Relaxed structures from a DFT study of the etch step Cl2(g) → 2 Cl (each on 1 Ta) (Cl2 breaking its Cl-Cl bond) on bare TaC(100)

They can include metastable forms and reference structures, such as a clean host or a free molecule. Learned potentials proposed many of the starting structures, and made any amorphous part.

A slab (52 C and 52 Ta atoms), relaxed in r2SCAN+rVV10 with the first 52 atoms held:
104
Lattice="11.3545 0 0 0 11.3545 0 0 0 22.5" pbc="T T F"
C 0 0 6
Ta 2.184 0.437 6
C 4.367 0.873 6
Ta 6.551 1.31 6
C 8.734 1.747 6
Ta 10.918 2.184 6
C 1.747 2.62 6
Ta 3.93 3.057 6
C 6.114 3.494 6
Ta 8.298 3.93 6
C 10.481 4.367 6
Ta 1.31 4.804 6
C 3.494 5.241 6
Ta 5.677 5.677 6
C 7.861 6.114 6
Ta 10.044 6.551 6
C 0.873 6.987 6
Ta 3.057 7.424 6
C 5.241 7.861 6
Ta 7.424 8.298 6
C 9.608 8.734 6
Ta 0.437 9.171 6
C 2.62 9.608 6
Ta 4.804 10.044 6
C 6.987 10.481 6
Ta 9.171 10.918 6
Ta 0 0 8.227
C 2.184 0.437 8.227
Ta 4.367 0.873 8.227
C 6.551 1.31 8.227
Ta 8.734 1.747 8.227
C 10.918 2.184 8.227
Ta 1.747 2.62 8.227
C 3.93 3.057 8.227
Ta 6.114 3.494 8.227
C 8.298 3.93 8.227
Ta 10.481 4.367 8.227
C 1.31 4.804 8.227
Ta 3.494 5.241 8.227
C 5.677 5.677 8.227
Ta 7.861 6.114 8.227
C 10.044 6.551 8.227
Ta 0.873 6.987 8.227
C 3.057 7.424 8.227
Ta 5.241 7.861 8.227
C 7.424 8.298 8.227
Ta 9.608 8.734 8.227
C 0.437 9.171 8.227
Ta 2.62 9.608 8.227
C 4.804 10.044 8.227
Ta 6.987 10.481 8.227
C 9.171 10.918 8.227
Ta 2.183 0.439 10.398
Ta 6.551 1.311 10.398
Ta 10.917 2.186 10.398
Ta 3.93 3.059 10.398
Ta 8.296 3.931 10.397
Ta 1.31 4.805 10.398
Ta 5.674 5.678 10.398
Ta 10.043 6.552 10.397
Ta 3.056 7.425 10.398
Ta 7.422 8.299 10.397
Ta 0.435 9.172 10.397
Ta 4.803 10.045 10.397
Ta 9.17 10.919 10.398
C 0 0.002 10.476
C 4.367 0.875 10.476
C 8.735 1.748 10.476
C 1.746 2.622 10.476
C 6.113 3.495 10.476
C 10.479 4.369 10.476
C 3.492 5.242 10.475
C 7.859 6.115 10.476
C 0.871 6.989 10.476
C 5.239 7.862 10.476
C 9.606 8.735 10.476
C 2.618 9.61 10.476
C 6.986 10.482 10.475
Ta 11.353 0 12.543
Ta 4.366 0.875 12.543
Ta 8.734 1.748 12.544
Ta 1.745 2.621 12.544
Ta 6.113 3.495 12.544
Ta 10.48 4.369 12.544
Ta 3.492 5.242 12.544
Ta 7.859 6.116 12.543
Ta 0.872 6.99 12.543
Ta 5.239 7.862 12.544
Ta 9.606 8.735 12.543
Ta 2.619 9.609 12.543
Ta 6.987 10.482 12.543
C 2.182 0.438 12.72
C 6.55 1.312 12.722
C 10.917 2.185 12.721
C 3.929 3.058 12.722
C 8.296 3.932 12.722
C 1.309 4.805 12.721
C 5.676 5.678 12.721
C 10.043 6.552 12.721
C 3.056 7.425 12.722
C 7.423 8.299 12.722
C 0.435 9.172 12.722
C 4.802 10.046 12.721
C 9.17 10.919 12.721
